Relaxed surfaces of BCSiP (P3m1)

Miller indices refer to the conventional cell with roughly a = 3.1 Å, c = 5.1 Å. A slab's termination, or an adsorbate's site, needn't be the most stable one. Unless it was free, the lattice is the bulk crystal's, which may come from another functional.

A (10-10) slab (6 B, 6 C, 6 P and 6 Si atoms), relaxed in r2SCAN+rVV10 with the first 8 atoms held:
24
Lattice="3.1296 0 0 0 5.2835 0 0 0 28.1751" pbc="T T F"
B 1.565 0.003 12.281
C 1.565 1.697 12.281
Si 0 2.27 13.184
P 0 4.556 13.184
B 0 0.003 14.991
C 0 1.697 14.991
Si 1.565 2.27 15.894
P 1.565 4.556 15.894
C 1.565 1.634 7.046
B 1.565 0.182 7.101
Si 0 2.263 7.727
P 0 4.531 7.686
B 0 0.035 9.54
C 0 1.69 9.59
Si 1.565 2.261 10.467
P 1.565 4.552 10.461
C 1.565 1.69 17.706
B 1.565 5.281 17.712
Si 0 2.297 18.579
P 0 4.576 18.642
C 0 1.672 20.446
B 0 5.281 20.473
Si 1.565 2.481 21.021
P 1.565 4.622 21.463

A (11-20) slab (7 B, 7 C, 7 P and 7 Si atoms), relaxed in r2SCAN+rVV10:
28
Lattice="5.2835 0 0 0 5.4207 0 0 0 23.1089" pbc="T T F"
P 4.567 1.737 6.631
C 1.584 3.529 7.004
B 0.103 3.429 7.079
Si 2.452 1.99 7.153
C 1.666 0.893 8.426
B 5.278 0.927 8.351
Si 2.249 4.523 8.415
P 4.531 4.543 8.374
Si 2.255 1.83 10.01
P 4.545 1.82 9.957
C 1.676 3.632 10.005
B 5.277 3.638 9.981
C 1.674 0.913 11.554
B 5.266 0.929 11.554
Si 2.25 4.528 11.554
P 4.537 4.538 11.554
Si 2.255 1.83 13.099
C 1.676 3.632 13.104
B 5.277 3.638 13.128
P 4.545 1.82 13.152
C 1.666 0.893 14.683
Si 2.249 4.523 14.694
P 4.531 4.543 14.735
B 5.278 0.927 14.758
Si 2.452 1.99 15.956
B 0.103 3.429 16.03
C 1.584 3.529 16.105
P 4.567 1.737 16.478

A (10-12) slab (14 B, 14 C, 14 P and 14 Si atoms), relaxed in r2SCAN+rVV10 with the first 20 atoms held:
56
Lattice="6.2593 0 0 3.1296 7.5696 0 0 0 26.2834" pbc="T T F"
P 3.13 5.684 10.751
P 6.259 5.684 10.751
Si 1.565 1.651 11.005
Si 4.694 1.651 11.005
C 1.565 3.344 11.856
C 4.694 3.344 11.856
B 3.13 6.467 12.535
B 6.259 6.467 12.535
P 1.565 0.055 12.643
P 4.694 0.055 12.643
Si 3.13 3.592 12.897
Si 6.259 3.592 12.897
C 3.13 5.285 13.748
C 6.259 5.285 13.748
B 1.565 0.839 14.427
B 4.694 0.839 14.427
P 3.13 1.996 14.534
P 6.259 1.996 14.534
Si 4.694 5.532 14.789
Si 7.824 5.532 14.789
P 3.13 1.822 6.766
P 6.259 1.816 6.787
B 1.571 0.768 7.238
B 4.688 0.768 7.238
Si 4.882 5.399 7.156
Si 7.636 5.399 7.156
C 4.698 7.064 8.131
C 7.82 7.064 8.131
B 3.13 2.549 8.684
B 6.259 2.527 8.702
P 1.555 3.757 8.812
P 4.704 3.757 8.812
Si 3.13 7.275 9.141
Si 6.259 7.3 9.154
C 3.13 1.441 9.957
C 6.259 1.413 9.962
B 4.694 4.498 10.627
B 7.825 4.498 10.627
C 4.684 7.21 15.633
C 7.835 7.21 15.633
B 3.13 2.772 16.274
B 6.259 2.888 16.323
P 4.659 4.02 16.478
P 7.859 4.02 16.478
Si 6.259 7.257 16.707
Si 3.13 7.446 16.716
C 3.13 1.4 17.39
C 6.259 1.681 17.538
Si 1.678 2.059 18.273
Si 4.581 2.059 18.273
B 4.552 4.909 18.322
B 7.967 4.909 18.322
P 6.259 5.862 18.58
P 3.13 6.242 18.551
C 2.432 3.614 18.992
C 3.827 3.614 18.992

A (01-11) slab (6 B, 6 C, 6 P and 6 Si atoms), relaxed in r2SCAN+rVV10 with the first 10 atoms held:
24
Lattice="3.1296 0 0 -1.5648 5.9381 0 0 0 27.6881" pbc="T T F"
P 1.565 1.414 11.182
C 1.565 4.396 11.683
Si 0 5.318 12.225
B 1.565 2.889 12.456
P 0 2.651 13.594
C 0 5.633 14.095
Si 0 0.617 14.637
B 0 4.126 14.868
P 1.565 3.889 16.005
C 0 0.932 16.506
C 1.565 2.004 7.001
Si 0 2.699 7.499
B 1.565 0.708 7.75
P 0 0.122 8.691
C 0 3.175 9.318
Si 1.565 4.076 9.836
B 0 1.657 10.047
Si 1.565 1.857 16.954
B 1.565 5.385 17.383
P 0 5.219 18.634
C 1.565 2.246 18.716
Si 0 2.966 19.421
B 1.565 0.957 19.716
P 0 1.345 21.048
